Relaxed structures: BeOsSi

In BeOsSi, every Os atom was replaced by Fe or Ru. Each began in the structure of BeOsSi, and the atoms and the lattice relaxed within its symmetry.

BeOsSi (I4mm), relaxed in PBEsol (VASP):
{"group": "I4mm", "cell": {"a": 2.983, "c": 7.597}, "sites": [["Be", "2a", 0, 0, 0.6638], ["Os", "2a", 0, 0, 0.0003], ["Si", "2a", 0, 0, 0.3283]]}

BeOsSi (I4mm), relaxed in WC (ABINIT):
{"group": "I4mm", "cell": {"a": 2.988, "c": 7.602}, "sites": [["Be", "2a", 0, 0, 0.6638], ["Os", "2a", 0, 0, 0.0001], ["Si", "2a", 0, 0, 0.3285]]}

BeOsSi (I4mm), relaxed in r2SCAN0 (VASP):
{"group": "I4mm", "cell": {"a": 2.971, "c": 7.56}, "sites": [["Be", "2a", 0, 0, 0.663], ["Os", "2a", 0, 0, 0], ["Si", "2a", 0, 0, 0.3294]]}

BeOsSi (I4mm), relaxed in HSE06 (VASP):
{"group": "I4mm", "cell": {"a": 2.98, "c": 7.579}, "sites": [["Be", "2a", 0, 0, 0.6633], ["Os", "2a", 0, 0, 0], ["Si", "2a", 0, 0, 0.3291]]}

BeFeSi (I4mm), relaxed in PBEsol (VASP):
{"group": "I4mm", "cell": {"a": 2.798, "c": 7.318}, "sites": [["Be", "2a", 0, 0, 0.6583], ["Fe", "2a", 0, 0, 0.0019], ["Si", "2a", 0, 0, 0.3322]]}

BeFeSi (I4mm), relaxed in WC (ABINIT):
{"group": "I4mm", "cell": {"a": 2.803, "c": 7.324}, "sites": [["Be", "2a", 0, 0, 0.6584], ["Fe", "2a", 0, 0, 0.0016], ["Si", "2a", 0, 0, 0.3324]]}

BeFeSi (I4mm), relaxed in r2SCAN0 (VASP):
{"group": "I4mm", "cell": {"a": 2.766, "c": 7.279}, "sites": [["Be", "2a", 0, 0, 0.6561], ["Fe", "2a", 0, 0, 0.0023], ["Si", "2a", 0, 0, 0.3341]]}

BeFeSi (I4mm), relaxed in HSE06 (VASP):
{"group": "I4mm", "cell": {"a": 2.782, "c": 7.297}, "sites": [["Be", "2a", 0, 0, 0.6563], ["Fe", "2a", 0, 0, 0.0022], ["Si", "2a", 0, 0, 0.3339]]}

BeRuSi (I4mm), relaxed in PBEsol (VASP):
{"group": "I4mm", "cell": {"a": 2.953, "c": 7.607}, "sites": [["Be", "2a", 0, 0, 0.6634], ["Ru", "2a", 0, 0, 0.0001], ["Si", "2a", 0, 0, 0.3289]]}

BeRuSi (I4mm), relaxed in WC (ABINIT):
{"group": "I4mm", "cell": {"a": 2.961, "c": 7.62}, "sites": [["Be", "2a", 0, 0, 0.6634], ["Ru", "2a", 0, 0, 0.9999], ["Si", "2a", 0, 0, 0.329]]}

BeRuSi (I4mm), relaxed in r2SCAN0 (VASP):
{"group": "I4mm", "cell": {"a": 2.937, "c": 7.574}, "sites": [["Be", "2a", 0, 0, 0.6622], ["Ru", "2a", 0, 0, 0], ["Si", "2a", 0, 0, 0.3302]]}

BeRuSi (I4mm), relaxed in HSE06 (VASP):
{"group": "I4mm", "cell": {"a": 2.947, "c": 7.589}, "sites": [["Be", "2a", 0, 0, 0.6624], ["Ru", "2a", 0, 0, 0], ["Si", "2a", 0, 0, 0.33]]}

BeFeSi (I4mm), held on the lattice of BeOsSi, relaxed in r2SCAN (VASP):
{"group": "I4mm", "cell": {"a": 2.99, "c": 7.596}, "sites": [["Be", "2a", 0, 0, 0.6595], ["Fe", "2a", 0, 0, 0.9986], ["Si", "2a", 0, 0, 0.3343]]}

BeFeSi (I4mm), held on the lattice of BeOsSi, relaxed in PBEsol (VASP):
{"group": "I4mm", "cell": {"a": 2.983, "c": 7.597}, "sites": [["Be", "2a", 0, 0, 0.6597], ["Fe", "2a", 0, 0, 0.9986], ["Si", "2a", 0, 0, 0.3341]]}

BeFeSi (I4mm), held on the lattice of BeOsSi, relaxed in WC (ABINIT):
{"group": "I4mm", "cell": {"a": 2.988, "c": 7.602}, "sites": [["Be", "2a", 0, 0, 0.6599], ["Fe", "2a", 0, 0, 0.9983], ["Si", "2a", 0, 0, 0.3343]]}

BeFeSi (I4mm), held on the lattice of BeOsSi, relaxed in r2SCAN0 (VASP):
{"group": "I4mm", "cell": {"a": 2.97, "c": 7.563}, "sites": [["Be", "2a", 0, 0, 0.6568], ["Fe", "2a", 0, 0, 0.9991], ["Si", "2a", 0, 0, 0.3365]]}

BeFeSi (I4mm), held on the lattice of BeOsSi, relaxed in HSE06 (VASP):
{"group": "I4mm", "cell": {"a": 2.979, "c": 7.58}, "sites": [["Be", "2a", 0, 0, 0.6572], ["Fe", "2a", 0, 0, 0.9989], ["Si", "2a", 0, 0, 0.3363]]}
